Relaxed surfaces of CaIrO3 (C2/m)

Miller indices refer to the conventional cell with roughly a = 9.8 Å, b = 3.2 Å, c = 16.3 Å, beta = 103.1°. A slab's termination, or an adsorbate's site, needn't be the most stable one. Unless it was free, the lattice is the bulk crystal's, which may come from another functional.

A (001) slab (8 Ca, 8 Ir and 24 O atoms), relaxed in r2SCAN:
40
Lattice="3.1929 0 0 -1.5965 4.9003 0 0 0 43.8273" pbc="T T F"
O 0 1.12 7.531
Ca 0 4.483 7.834
O 1.596 3.104 8.882
Ir 0 1.889 9.332
O 1.596 0.704 9.813
O 0 2.76 11.135
Ca 1.596 4.434 11.298
O 1.596 0.827 12.598
Ir 0 1.973 12.96
O 1.596 3.187 13.422
O 0 1.704 14.986
Ir 1.596 2.916 15.448
O 0 4.06 15.82
Ca 0 0.438 17.151
O 1.596 2.119 17.259
O 0 4.146 18.618
Ir 1.596 2.956 19.064
O 0 1.736 19.489
Ca 1.596 0.434 20.666
O 1.596 3.663 20.899
O 1.596 0.355 22.928
Ca 1.596 3.584 23.162
O 0 2.282 24.339
Ir 1.596 1.062 24.763
O 1.596 4.773 25.209
O 1.596 1.899 26.568
Ca 0 3.58 26.676
O 1.596 4.859 28.007
Ir 1.596 1.103 28.379
O 0 2.314 28.841
O 1.596 0.831 30.405
Ir 0 2.045 30.867
O 1.596 3.191 31.229
Ca 0 4.484 32.529
O 0 1.258 32.692
O 1.596 3.314 34.014
Ir 0 2.129 34.495
O 1.596 0.914 34.945
Ca 1.596 4.435 35.993
O 0 2.898 36.297

A (31-1) slab (40 Ca, 40 Ir and 120 O atoms), relaxed in r2SCAN:
200
Lattice="6.8521 0 0 3.3584 30.8544 0 0 0 26.0171" pbc="T T F"
Ca 2.679 3.078 7.615
O 5.065 3.167 7.556
Ca 7.784 18.506 7.615
O 3.318 18.594 7.556
O 0.701 4.566 7.787
O 5.806 19.993 7.787
O 0.569 1.76 7.871
O 5.675 17.187 7.871
Ir 5.704 4.97 8.145
Ir 3.957 20.398 8.144
Ir 5.645 1.411 8.232
Ir 3.898 16.838 8.232
O 3.677 5.363 8.344
O 1.642 8.895 8.259
Ca 6.19 9.144 8.341
O 8.782 20.791 8.344
O 6.747 24.322 8.259
Ca 4.443 24.571 8.341
Ca 1.724 6.606 8.42
O 3.895 14.85 8.355
Ca 6.829 22.033 8.42
O 9 30.278 8.355
O 3.564 0.961 8.456
O 6.27 6.853 8.461
O 1.817 16.388 8.456
O 4.523 22.28 8.461
O 4.061 10.333 8.555
O 9.166 25.76 8.555
Ir 2.155 10.656 8.846
Ir 2.071 14.363 8.821
Ir 7.261 26.083 8.846
Ir 7.177 29.791 8.821
O 7.015 11.156 9.093
Ca 5.072 12.657 9.14
O 7.008 13.992 9.131
O 5.268 26.584 9.093
Ca 3.326 28.084 9.14
O 5.261 29.419 9.132
O 2.74 12.559 9.33
O 7.845 27.986 9.33
Ca 0.486 3.21 9.845
O 2.779 3.289 9.839
Ca 5.592 18.637 9.845
O 7.885 18.716 9.839
O 5.233 1.784 10.094
O 5.328 4.664 10.068
O 3.486 17.211 10.094
O 3.581 20.091 10.068
Ir 3.311 1.485 10.442
Ir 3.382 5.117 10.355
Ir 8.416 16.912 10.442
Ir 8.487 20.544 10.355
O 1.408 5.557 10.608
O 6.232 8.989 10.624
Ca 3.94 9.229 10.647
O 6.514 20.984 10.608
O 4.485 24.416 10.624
Ca 9.046 24.656 10.647
O 1.792 14.906 10.718
O 6.898 30.333 10.718
O 1.339 1.044 10.772
Ca 6.256 6.75 10.788
O 3.924 6.971 10.757
O 1.837 10.485 10.814
O 6.445 16.471 10.772
Ca 4.51 22.178 10.788
O 9.029 22.398 10.757
O 6.943 25.912 10.814
Ir 6.671 14.453 11.03
Ir 4.924 29.88 11.03
Ir 6.716 10.855 11.088
Ir 4.969 26.282 11.088
O 4.771 14.084 11.349
O 9.876 29.511 11.349
O 4.771 11.298 11.393
O 3.025 26.725 11.393
O 7.294 12.678 11.629
Ca 2.79 12.75 11.602
O 5.547 28.105 11.629
Ca 7.895 28.178 11.602
Ca 5.036 3.256 12.118
O 0.514 3.373 12.119
Ca 3.289 18.683 12.118
O 5.619 18.8 12.119
O 3.035 1.949 12.389
O 3.083 4.75 12.361
O 8.14 17.377 12.389
O 8.188 20.178 12.361
Ir 1.115 5.202 12.638
Ir 6.221 20.629 12.638
Ir 1.117 1.589 12.734
Ir 6.222 17.017 12.734
O 5.981 5.629 12.887
O 4.234 21.056 12.887
O 5.998 1.121 13.003
O 3.94 9.068 12.958
Ca 1.622 9.31 12.951
O 6.43 15.005 13.014
O 4.251 16.549 13.003
O 9.045 24.496 12.958
Ca 6.727 24.738 12.951
O 4.683 30.432 13.014
Ca 3.954 6.816 13.066
O 1.636 7.058 13.059
O 6.447 10.498 13.13
Ca 9.059 22.243 13.066
O 6.741 22.485 13.059
O 4.7 25.925 13.13
Ir 4.459 14.537 13.283
Ir 9.564 29.964 13.283
Ir 4.46 10.925 13.379
Ir 9.566 26.352 13.379
O 2.541 14.177 13.628
O 7.647 29.605 13.629
O 2.493 11.376 13.656
O 7.598 26.804 13.656
O 5.062 12.754 13.898
Ca 7.392 12.871 13.899
O 3.315 28.181 13.898
Ca 5.645 28.298 13.899
Ca 2.786 3.376 14.415
O 5.134 3.449 14.388
Ca 7.891 18.803 14.415
O 3.387 18.876 14.388
O 0.804 4.829 14.624
O 5.91 20.256 14.624
O 0.805 2.042 14.668
O 5.91 17.47 14.668
Ir 5.712 5.272 14.929
Ir 3.965 20.699 14.929
Ir 5.757 1.674 14.987
Ir 4.01 17.101 14.987
O 3.739 5.642 15.203
Ca 6.172 9.376 15.229
O 4.236 15.083 15.245
O 8.844 21.069 15.203
Ca 4.425 24.804 15.229
O 9.342 30.51 15.245
O 3.783 1.221 15.299
O 1.652 9.156 15.26
O 2.036 16.648 15.299
O 6.757 24.583 15.26
Ca 1.635 6.898 15.37
O 6.196 7.138 15.394
O 4.167 10.57 15.409
Ca 6.741 22.325 15.37
O 4.45 22.565 15.394
O 9.273 25.997 15.409
Ir 2.265 14.641 15.575
Ir 7.37 30.069 15.575
Ir 2.194 11.01 15.662
Ir 7.299 26.437 15.662
O 7.1 11.463 15.949
O 7.195 14.343 15.923
O 5.353 26.89 15.949
O 5.448 29.77 15.923
O 2.797 12.837 16.178
Ca 5.089 12.917 16.172
Ca 3.342 28.344 16.172
O 7.902 28.265 16.178
O 2.836 3.568 16.687
O 7.941 18.995 16.687
O 5.42 2.135 16.886
Ca 0.503 3.47 16.877
O 5.413 4.97 16.924
O 3.673 17.562 16.886
Ca 5.609 18.897 16.877
O 3.666 20.398 16.924
Ir 3.504 1.763 17.196
Ir 3.42 5.471 17.171
Ir 8.61 17.19 17.196
Ir 8.526 20.898 17.171
O 1.515 5.793 17.463
O 6.62 21.221 17.463
O 6.158 9.274 17.556
Ca 3.852 9.521 17.597
O 2.012 15.165 17.561
O 4.412 24.701 17.556
Ca 8.957 24.948 17.597
O 7.118 30.593 17.561
O 1.681 1.276 17.662
Ca 6.238 6.983 17.676
O 1.899 10.763 17.673
O 6.786 16.704 17.662
Ca 4.491 22.41 17.676
O 7.004 26.19 17.673
O 3.934 7.232 17.758
Ir 6.783 14.716 17.785
O 9.039 22.659 17.758
Ir 5.036 30.143 17.785
Ir 6.724 11.156 17.873
Ir 4.978 26.584 17.873
O 5.006 14.367 18.146
O 3.26 29.794 18.146
O 4.875 11.561 18.23
O 3.128 26.988 18.23
Ca 2.897 13.048 18.402
Ca 8.002 28.476 18.402
O 7.363 12.96 18.461
O 5.616 28.387 18.461

A (311) slab (40 Ca, 40 Ir and 120 O atoms), relaxed in r2SCAN:
200
Lattice="6.8521 0 0 1.2835 32.4747 0 0 0 25.823" pbc="T T F"
O 6.94 3.35 7.583
O 7.582 19.587 7.584
O 5.186 0.695 7.983
O 1.973 12.198 8.012
O 0.595 14.475 8.011
O 5.828 16.932 7.983
O 2.615 28.436 8.012
O 1.237 30.713 8.011
Ca 4.003 11.097 8.144
Ir 6.869 12.695 8.091
Ca 2.818 14.355 8.098
Ca 4.644 27.334 8.144
Ir 7.511 28.933 8.091
Ca 3.459 30.593 8.098
Ir 5.51 2.571 8.244
O 6.326 10.873 8.173
Ir 6.152 18.808 8.244
O 6.968 27.11 8.173
O 4.843 13.251 8.306
O 5.485 29.488 8.306
O 3.489 2.552 8.381
O 4.131 18.79 8.381
Ca 0.501 5.182 8.947
O 5.363 6.606 8.895
Ca 6.383 8.71 8.922
O 4.082 8.956 8.909
Ca 1.143 21.419 8.947
O 6.005 22.843 8.895
Ca 7.025 24.948 8.922
O 4.724 25.194 8.909
O 2.843 5.232 8.997
O 3.484 21.47 8.997
Ir 3.504 7.071 9.112
Ir 4.146 23.309 9.112
Ir 3.74 0.748 9.205
O 1.47 7.516 9.181
Ir 4.382 16.985 9.204
O 2.112 23.754 9.181
O 1.838 0.444 9.642
O 5.237 3.893 9.645
O 2.479 16.681 9.642
O 5.879 20.13 9.645
Ir 3.274 3.666 10.08
Ca 7.324 15.386 10.094
Ir 3.916 19.903 10.08
Ca 7.966 31.624 10.095
O 5.034 15.398 10.248
O 5.675 31.635 10.248
Ca 1.667 11.795 10.308
O 6.453 13.053 10.309
Ir 4.501 13.482 10.312
Ca 2.309 28.033 10.308
O 7.095 29.291 10.309
Ir 5.143 29.72 10.312
O 4.006 11.583 10.412
O 2.513 13.998 10.446
O 4.647 27.82 10.412
O 3.155 30.235 10.446
O 1.315 3.282 10.542
O 1.957 19.519 10.542
O 3.453 1.766 10.967
O 3.109 7.283 11.029
O 1.69 9.653 11.046
O 4.095 18.004 10.967
O 3.751 23.52 11.029
O 2.332 25.89 11.046
Ca 5.125 5.731 11.201
O 0.576 5.868 11.185
Ir 1.164 7.764 11.181
Ca 4.049 9.481 11.165
Ca 5.767 21.969 11.2
O 1.217 22.105 11.185
Ir 1.806 24.001 11.181
Ca 4.691 25.718 11.165
O 6.046 8.257 11.324
O 6.688 24.495 11.324
Ir 1.506 1.406 11.369
Ir 2.148 17.643 11.369
O 6.445 1.147 11.793
O 3.051 4.601 11.817
O 7.087 17.385 11.793
O 3.693 20.838 11.817
Ir 1.136 4.331 12.289
O 4.192 13.742 12.349
Ir 1.778 20.569 12.289
O 4.833 29.979 12.349
Ca 5.106 16.198 12.395
Ca 5.747 32.435 12.395
Ca 6.24 12.522 12.529
Ir 2.197 14.209 12.466
O 2.765 16.108 12.454
Ca 6.882 28.76 12.529
Ir 2.839 30.446 12.466
O 3.406 32.345 12.454
O 1.72 12.311 12.597
O 7.091 14.726 12.625
O 2.362 28.548 12.597
O 7.733 30.963 12.625
O 6.016 3.976 12.713
O 6.658 20.213 12.712
O 1.307 2.469 13.111
O 1.949 18.706 13.11
O 0.873 7.956 13.198
O 6.244 10.371 13.226
O 1.515 24.193 13.198
O 6.886 26.609 13.226
Ca 1.724 10.16 13.294
Ca 2.366 26.397 13.294
Ca 2.859 6.484 13.428
O 5.2 6.574 13.369
Ir 5.767 8.473 13.357
Ca 3.5 22.722 13.428
O 5.842 22.812 13.369
Ir 6.409 24.71 13.357
Ir 6.187 2.113 13.534
O 3.773 8.94 13.474
Ir 6.829 18.351 13.534
O 4.415 25.178 13.474
O 4.271 1.844 14.006
O 0.878 5.297 14.03
O 4.913 18.081 14.006
O 1.519 21.535 14.03
Ir 5.816 5.039 14.454
O 1.918 14.425 14.499
Ir 6.458 21.276 14.454
O 2.56 30.662 14.499
O 6.747 0.577 14.638
Ca 2.198 0.713 14.623
Ir 6.8 14.918 14.642
O 7.389 16.814 14.638
Ca 2.839 16.951 14.622
Ir 7.442 31.155 14.642
Ca 3.915 13.201 14.658
Ca 4.557 29.438 14.658
O 6.274 13.029 14.777
O 4.855 15.399 14.794
O 6.916 29.267 14.777
O 5.497 31.637 14.794
O 3.87 4.678 14.856
O 4.511 20.916 14.856
O 6.008 3.163 15.281
O 6.649 19.4 15.281
O 5.451 8.684 15.377
O 3.959 11.099 15.411
O 6.093 24.922 15.377
O 4.6 27.337 15.411
Ir 3.463 9.2 15.511
O 1.512 9.629 15.514
Ca 6.297 10.887 15.515
Ir 4.105 25.437 15.511
O 2.153 25.866 15.514
Ca 6.939 27.124 15.515
O 2.931 7.284 15.575
O 3.572 23.521 15.575
Ir 4.049 2.779 15.743
Ca 0.641 7.296 15.729
Ir 4.691 19.016 15.743
Ca 1.282 23.533 15.728
O 2.086 2.552 16.178
O 5.485 6.001 16.181
O 2.727 18.789 16.178
O 6.127 22.239 16.181
Ir 3.582 5.697 16.619
O 6.494 15.166 16.642
Ir 4.224 21.934 16.618
O 7.136 31.403 16.642
Ir 4.46 15.611 16.711
Ir 5.102 31.848 16.711
O 4.48 1.212 16.826
O 5.122 17.45 16.826
Ca 6.821 1.263 16.876
O 3.882 13.726 16.914
Ca 1.581 13.972 16.901
O 2.601 16.076 16.928
Ca 7.463 17.5 16.876
O 4.524 29.963 16.914
Ca 2.223 30.209 16.901
O 3.243 32.313 16.928
O 3.834 3.892 17.442
O 4.476 20.13 17.442
O 3.121 9.431 17.517
O 3.763 25.668 17.517
Ir 1.812 3.874 17.579
Ir 2.454 20.111 17.579
Ca 5.147 8.327 17.725
Ir 1.095 9.987 17.732
Ca 3.962 11.585 17.679
O 1.639 11.809 17.65
Ca 5.789 24.564 17.725
Ir 1.737 26.224 17.732
Ca 4.604 27.822 17.679
O 2.28 28.046 17.65
O 2.136 5.75 17.84
O 0.517 8.207 17.812
O 5.992 10.484 17.811
O 2.778 21.987 17.84
O 1.159 24.444 17.812
O 6.633 26.721 17.811
O 0.382 3.095 18.239
O 1.024 19.332 18.24

A (101) slab (24 Ca, 24 Ir and 72 O atoms), relaxed in r2SCAN:
120
Lattice="3.1929 0 0 0 41.4092 0 0 0 26.2555" pbc="T T F"
O 0 20.214 7.616
O 0 40.918 7.616
O 1.596 17.864 8.121
O 1.596 38.568 8.121
Ca 0 1.664 8.315
O 0 12.358 8.327
Ca 0 22.369 8.315
O 0 33.062 8.327
Ir 1.596 19.632 8.701
Ir 1.596 40.336 8.701
Ir 1.596 11.172 8.796
Ir 1.596 31.877 8.796
O 0 9.916 9.046
O 0 30.621 9.046
O 1.596 5.859 9.177
O 1.596 14.77 9.223
Ca 0 16.672 9.239
O 1.596 26.564 9.177
O 1.596 35.474 9.223
Ca 0 37.376 9.239
O 1.596 0.812 9.506
O 1.596 21.517 9.506
O 0 3.4 9.646
O 0 24.104 9.646
Ca 1.596 8.343 9.78
Ir 0 13.694 9.811
Ca 1.596 29.047 9.78
Ir 0 34.398 9.811
O 0 19.18 9.913
O 0 39.884 9.913
Ir 0 5.282 10.249
Ir 0 25.987 10.249
O 1.596 12.494 10.307
O 1.596 33.198 10.308
O 0 7.174 10.895
O 0 27.879 10.895
Ca 1.596 2.517 11.11
O 1.596 16.931 11.101
Ca 1.596 23.221 11.11
O 1.596 37.636 11.101
O 1.596 4.817 11.472
O 1.596 25.521 11.472
O 0 14.531 11.634
O 0 35.236 11.634
Ca 1.596 19.229 11.679
Ca 1.596 39.934 11.679
O 1.596 9.155 12.035
O 1.596 29.86 12.035
Ir 0 16.43 12.259
Ir 0 37.135 12.259
Ir 0 8.012 12.685
Ir 0 28.716 12.685
O 0 2.612 12.817
O 0 23.316 12.817
O 0 11.532 12.94
Ca 1.596 13.401 12.916
O 0 32.237 12.94
Ca 1.596 34.105 12.916
O 0 18.267 13.053
O 0 38.971 13.053
O 1.596 0.248 13.202
O 1.596 20.953 13.202
Ca 0 5.114 13.339
O 1.596 6.983 13.315
Ca 0 25.819 13.339
O 1.596 27.688 13.315
O 1.596 15.903 13.439
O 1.596 36.608 13.439
Ir 1.596 10.503 13.571
Ir 1.596 31.208 13.571
Ir 1.596 2.085 13.996
Ir 1.596 22.789 13.996
O 0 9.36 14.22
O 0 30.064 14.22
O 1.596 3.984 14.621
Ca 0 19.99 14.576
O 1.596 24.688 14.621
Ca 0 40.695 14.576
O 0 13.698 14.783
O 0 34.403 14.783
Ca 0 15.998 15.146
Ca 0 36.703 15.146
O 0 1.584 15.154
O 0 22.289 15.154
O 1.596 11.341 15.361
O 1.596 32.045 15.36
O 0 6.021 15.948
O 0 26.726 15.948
Ir 1.596 13.233 16.007
Ir 1.596 33.937 16.007
O 1.596 20.04 16.343
O 1.596 40.745 16.343
Ir 1.596 4.821 16.445
Ir 1.596 25.526 16.445
Ca 0 10.173 16.475
Ca 0 30.877 16.475
O 1.596 15.116 16.609
O 1.596 35.82 16.609
O 0 17.703 16.749
O 0 38.407 16.749
Ca 1.596 1.843 17.016
O 0 3.745 17.032
Ca 1.596 22.548 17.016
O 0 24.45 17.032
O 0 12.656 17.078
O 0 33.36 17.078
O 1.596 8.599 17.209
O 1.596 29.304 17.209
Ir 0 7.343 17.46
Ir 0 28.048 17.46
Ir 0 19.588 17.555
Ir 0 40.292 17.554
O 1.596 6.157 17.929
Ca 1.596 16.851 17.94
O 1.596 26.862 17.929
Ca 1.596 37.555 17.94
O 0 0.651 18.135
O 0 21.356 18.135
O 1.596 19.006 18.64
O 1.596 39.71 18.64

A (31-3) slab (40 Ca, 40 Ir and 120 O atoms), relaxed in r2SCAN with the first 78 atoms held:
200
Lattice="6.8521 0 0 -1.4188 31.8785 0 0 0 26.0662" pbc="T T F"
Ir 3.388 2.728 10.989
Ir -0.747 18.667 10.989
Ir 2.031 8.579 11.152
Ir 4.748 24.519 11.152
O 1.396 3.062 11.372
O 4.113 19.001 11.372
O 0.064 8.932 11.565
O 2.781 24.871 11.565
Ca 6.205 4.146 11.9
O 3.89 4.379 11.93
O 4.042 12.591 11.928
Ca 2.07 20.085 11.9
O -0.245 20.319 11.93
O -0.094 28.53 11.928
O 5.777 15.047 12.017
O 1.642 30.987 12.017
Ca 5.092 0.462 12.117
Ir 2.059 12.068 12.095
Ca 0.956 16.402 12.117
Ir 4.775 28.008 12.095
O 0.556 0.552 12.174
O 2.631 10.176 12.177
Ca 4.948 10.266 12.233
O 3.273 16.492 12.174
O 5.347 26.115 12.177
Ca 0.812 26.205 12.233
O 0.127 11.62 12.333
Ir 3.845 14.599 12.256
O 2.843 27.559 12.333
Ir -0.29 30.538 12.256
O 6.149 6.349 12.421
O 1.862 14.077 12.423
O 2.014 22.288 12.421
O 4.579 30.016 12.423
Ca 3.834 6.582 12.451
Ca -0.301 22.521 12.451
O 3.123 1.796 12.785
O 5.84 17.735 12.785
O 1.791 7.666 12.978
O 4.508 23.605 12.978
Ir 1.156 2.149 13.198
Ir 3.873 18.088 13.198
Ir -0.201 8 13.361
Ir 2.516 23.94 13.361
O 6.017 2.483 13.581
O 1.881 18.422 13.581
O 4.684 8.353 13.774
O 0.549 24.292 13.774
Ca 3.973 3.567 14.109
O 1.658 3.8 14.139
O 1.81 12.012 14.136
Ca -0.162 19.506 14.109
O 4.375 19.74 14.139
O 4.527 27.951 14.136
O 3.545 14.468 14.226
O -0.59 30.408 14.226
Ir -0.173 11.489 14.303
Ca 5.577 15.823 14.326
Ir 2.543 27.429 14.303
Ca 1.441 31.762 14.326
O 0.399 9.597 14.386
Ca 2.716 9.687 14.442
O 1.041 15.913 14.382
O 3.116 25.536 14.386
Ca 5.432 25.626 14.442
O 3.758 31.852 14.382
O 4.747 11.041 14.542
Ir 1.614 14.02 14.464
O 0.612 26.98 14.542
Ir 4.33 29.959 14.464
O 3.917 5.77 14.629
O -0.37 13.498 14.631
O -0.218 21.709 14.629
O 2.347 29.437 14.631
Ca 1.602 6.003 14.659
Ca 4.319 21.942 14.659
O 0.891 1.217 14.994
O 3.608 17.156 14.994
O 3.289 9.61 7.159
O -0.847 25.55 7.159
O 1.591 13.906 7.416
O 4.308 29.845 7.415
Ca 0.927 9.207 7.476
Ca 3.644 25.146 7.476
O 0.581 0.325 7.623
O 0.557 11.344 7.611
O 3.297 16.264 7.623
O 3.273 27.283 7.611
O 5.036 1.742 7.717
Ca 2.744 11.953 7.683
O 0.901 17.682 7.717
Ca 5.461 27.893 7.683
Ca 2.657 1.602 7.772
Ir -0.175 13.184 7.787
Ca 5.374 17.542 7.772
Ir 2.542 29.124 7.787
Ir 1.514 15.838 7.877
Ir 4.23 31.777 7.877
O 4.801 12.678 7.954
O -0.536 15.234 7.984
O 0.666 28.617 7.954
O 2.181 31.173 7.984
O 0.702 2.981 8.384
O 3.418 18.92 8.384
O 5.891 8.759 8.477
O 1.755 24.698 8.476
Ir 5.701 3.259 8.835
Ir 4.036 9.294 8.824
Ir 1.565 19.198 8.835
Ir -0.1 25.233 8.824
O 3.669 3.569 9.151
O -0.466 19.508 9.151
O 2.11 9.524 9.425
O 4.826 25.463 9.425
Ca 1.717 4.726 9.647
Ca 4.434 20.665 9.647
O 6.263 4.932 9.714
O 2.127 20.871 9.714
O -0.519 13.187 9.757
O 1.125 15.595 9.772
O 2.198 29.126 9.757
O 3.841 31.535 9.772
Ir 4.343 12.624 9.911
Ir 0.207 28.563 9.911
Ca 0.509 1.066 9.951
O 2.795 1.13 9.957
O 4.875 10.71 9.988
Ca 0.34 10.991 9.995
Ir 6.057 15.178 10.03
Ca 3.225 17.006 9.951
O 5.512 17.07 9.957
O 0.739 26.649 9.988
Ca 3.057 26.93 9.995
Ir 1.921 31.117 10.03
O 2.398 12.209 10.108
O 5.115 28.149 10.108
O 1.615 6.916 10.23
Ca 6.157 7.177 10.167
O 4.096 14.639 10.218
O 4.331 22.855 10.23
Ca 2.021 23.116 10.167
O -0.04 30.579 10.218
O 5.337 2.385 10.579
O 1.202 18.325 10.579
O 4.023 8.322 10.704
O -0.113 24.262 10.704
O 6.387 7.053 15.168
O 2.252 22.992 15.168
Ir 5.784 1.542 15.441
Ir 1.649 17.481 15.441
Ir 4.385 7.452 15.586
Ir 0.249 23.391 15.586
O 3.791 1.793 15.841
O -0.345 17.733 15.841
O 2.42 7.725 16.071
O 5.137 23.664 16.071
Ca 1.738 2.856 16.405
O -0.403 11.397 16.351
O 1.304 13.844 16.398
Ca 4.455 18.795 16.405
O 2.314 27.337 16.35
O 4.021 29.783 16.398
Ir 4.387 10.914 16.456
Ir 0.252 26.853 16.456
O 5.017 9.069 16.551
Ir 6.243 13.422 16.594
O 5.632 15.309 16.559
O 0.881 25.009 16.551
Ir 2.107 29.361 16.594
O 1.496 31.248 16.559
O 6.305 3.185 16.654
Ca 0.503 9.067 16.685
O 2.615 10.475 16.718
Ca 3.314 15.055 16.693
O 2.17 19.124 16.654
Ca 3.219 25.006 16.685
O 5.331 26.414 16.718
Ca -0.822 30.994 16.693
Ca 5.965 5.409 16.801
Ca 1.829 21.348 16.801
O 4.389 12.856 16.893
O 0.254 28.796 16.893
O 5.554 0.532 17.17
O 4.077 6.423 17.241
O 1.419 16.472 17.17
O -0.059 22.362 17.241
Ir 2.173 6.162 17.522
Ir 4.89 22.102 17.522
Ir 3.589 0.892 17.7
Ir -0.546 16.831 17.7
O 0.563 6.97 17.816
O 3.28 22.91 17.816
O 1.615 1.174 17.983
O 4.332 17.114 17.983
O 2.231 4.515 18.157
O 4.948 20.454 18.157
Ca 6.429 1.917 18.59
Ca 2.293 17.857 18.59
O 4.225 1.438 19.281
O 0.09 17.378 19.281

A (31-2) slab (40 Ca, 40 Ir and 120 O atoms), relaxed in r2SCAN:
200
Lattice="6.8521 0 0 0.9698 31.0365 0 0 0 26.1654" pbc="T T F"
O 5.906 9.504 6.608
O 6.391 25.023 6.608
Ca 3.711 9.229 7.36
Ca 4.196 24.747 7.36
O 1.637 9.944 7.839
O 2.122 25.463 7.839
O 0.429 2.711 8.115
Ir 6.538 10.32 8.078
O 0.914 18.23 8.114
Ir 7.022 25.838 8.079
O 2.802 1.28 8.225
Ca 4.891 2.617 8.174
O 3.287 16.799 8.225
Ca 5.376 18.136 8.173
O 1.52 14.419 8.354
O 2.005 29.937 8.355
Ir 1.025 0.886 8.528
O 4.58 10.812 8.544
Ir 1.509 16.405 8.528
O 5.065 26.33 8.545
O 2.916 4.053 8.572
O 3.4 19.571 8.572
O 5.797 0.409 8.686
Ir 6.537 13.886 8.746
O 6.282 15.927 8.686
Ir 7.022 29.404 8.747
Ca 2.659 12.252 8.838
Ca 3.144 27.77 8.839
Ir 1.064 4.39 8.988
O 7.208 12.026 8.961
O 4.624 13.491 8.998
Ir 1.549 19.909 8.988
O 7.693 27.544 8.962
O 5.11 29.009 8.999
O 5.886 4.75 9.244
O 6.371 20.268 9.244
O 3.874 8.264 9.417
O 4.358 23.783 9.418
Ca 3.935 5.954 9.56
O 1.634 6.189 9.585
Ca 4.42 21.472 9.56
O 2.118 21.707 9.585
Ca 1.563 8.48 9.685
Ca 2.047 23.998 9.686
O 6.337 9.751 10.046
O 6.821 25.269 10.046
O 0.613 0.969 10.426
Ca 2.709 2.405 10.406
O 4.997 2.478 10.407
Ir 4.341 10.028 10.392
O 1.098 16.487 10.425
Ca 3.193 17.923 10.406
O 5.481 17.996 10.407
Ir 4.826 25.546 10.393
Ir 5.544 0.611 10.731
O 6.266 14.103 10.707
Ir 6.029 16.129 10.73
O 6.751 29.621 10.707
O 0.683 3.805 10.846
O 2.395 10.4 10.779
O 1.167 19.323 10.845
O 2.88 25.919 10.78
Ir 4.294 13.601 10.939
Ir 4.779 29.12 10.94
O 3.577 0.117 10.991
O 4.062 15.635 10.99
Ir 5.584 4.207 11.196
Ca 0.389 11.798 11.227
O 2.387 13.183 11.183
Ir 6.069 19.725 11.196
Ca 0.874 27.316 11.228
O 2.872 28.701 11.183
O 4.9 11.739 11.271
O 5.385 27.258 11.271
O 3.607 4.61 11.52
O 4.092 20.128 11.519
Ca 1.585 5.761 11.87
O 6.105 5.989 11.861
Ca 2.07 21.28 11.87
O 6.59 21.508 11.861
O 1.577 7.996 11.972
Ca 6.126 8.245 12.028
O 2.062 23.514 11.972
Ca 6.611 23.764 12.028
O 4.073 9.317 12.352
O 4.558 24.835 12.352
Ca 0.409 2.106 12.645
Ca 0.894 17.624 12.645
O 5.266 0.776 12.725
O 2.731 2.222 12.675
Ir 2.102 9.751 12.685
O 5.751 16.294 12.725
O 3.216 17.741 12.674
Ir 2.587 25.269 12.685
Ir 3.348 0.366 13.007
O 6.988 10.164 13.045
O 4.04 13.851 12.979
Ir 3.833 15.885 13.006
O 7.472 25.682 13.045
O 4.526 29.369 12.98
O 5.284 3.543 13.121
O 5.768 19.061 13.12
Ir 2.071 13.341 13.158
O 1.863 15.375 13.186
Ir 2.556 28.859 13.159
O 2.348 30.893 13.186
O 7.005 12.931 13.44
O 7.49 28.449 13.441
Ir 3.317 3.956 13.481
O 2.688 11.485 13.491
Ca 5.01 11.601 13.52
Ir 3.801 19.474 13.48
O 3.173 27.003 13.491
Ca 5.495 27.119 13.521
O 1.346 4.39 13.814
O 1.831 19.908 13.813
Ca 6.146 5.462 14.138
Ca 6.63 20.98 14.137
O 3.842 5.711 14.193
O 4.326 21.229 14.193
O 6.166 7.718 14.304
Ca 3.834 7.946 14.296
O 6.651 23.236 14.305
Ca 4.319 23.464 14.296
O 1.812 9.097 14.646
O 2.297 24.615 14.646
Ca 5.03 1.91 14.938
O 0.519 1.968 14.895
Ca 5.515 17.428 14.938
O 1.003 17.486 14.894
O 3.032 0.524 14.983
Ir 6.687 9.5 14.969
O 3.517 16.042 14.982
Ir 7.172 25.018 14.969
Ir 1.125 0.106 15.226
O 1.842 13.59 15.174
Ir 1.61 15.624 15.226
O 2.327 29.109 15.175
O 4.736 9.902 15.32
O 5.221 25.42 15.32
O 3.024 3.307 15.386
Ir 6.727 13.096 15.434
O 3.509 18.825 15.386
Ir 7.212 28.614 15.435
O 6.489 15.122 15.458
O 6.975 30.641 15.459
O 4.806 12.738 15.74
O 5.291 28.256 15.74
Ir 1.078 3.679 15.773
O 0.422 11.229 15.758
Ca 2.71 11.302 15.759
Ir 1.563 19.197 15.772
O 0.907 26.748 15.759
Ca 3.195 26.821 15.76
O 5.935 3.956 16.12
O 6.42 19.474 16.119
Ca 3.856 5.227 16.48
Ca 4.341 20.745 16.48
O 3.785 7.518 16.58
Ca 1.484 7.753 16.605
O 4.27 23.036 16.58
Ca 1.969 23.271 16.605
O 1.545 5.443 16.748
O 2.03 20.961 16.748
O 6.385 8.957 16.921
O 6.87 24.476 16.921
O 0.794 0.216 17.167
O 5.063 1.681 17.204
Ir 4.355 9.317 17.177
O 1.279 15.734 17.166
O 5.548 17.2 17.204
Ir 4.84 24.835 17.177
Ca 2.76 1.455 17.327
Ca 3.244 16.973 17.327
Ir 6.219 15.339 17.419
Ir 6.704 30.857 17.419
O 6.474 13.298 17.479
O 6.959 28.816 17.48
O 0.839 2.895 17.621
O 2.503 9.654 17.593
Ir 4.394 12.821 17.637
O 1.324 18.413 17.62
O 2.988 25.172 17.594
Ir 4.879 28.339 17.638
O 4.384 14.806 17.81
O 4.869 30.324 17.811
O 2.617 12.427 17.94
O 3.102 27.944 17.941
Ca 0.528 11.09 17.992
Ca 1.013 26.608 17.992
Ir 5.733 3.387 18.087
O 4.99 10.996 18.05
Ir 6.219 18.905 18.086
O 5.475 26.514 18.051
O 3.782 3.763 18.326
O 4.267 19.281 18.326
Ca 1.708 4.478 18.805
Ca 2.193 19.996 18.805
O 6.365 4.203 19.557
O 6.85 19.72 19.557
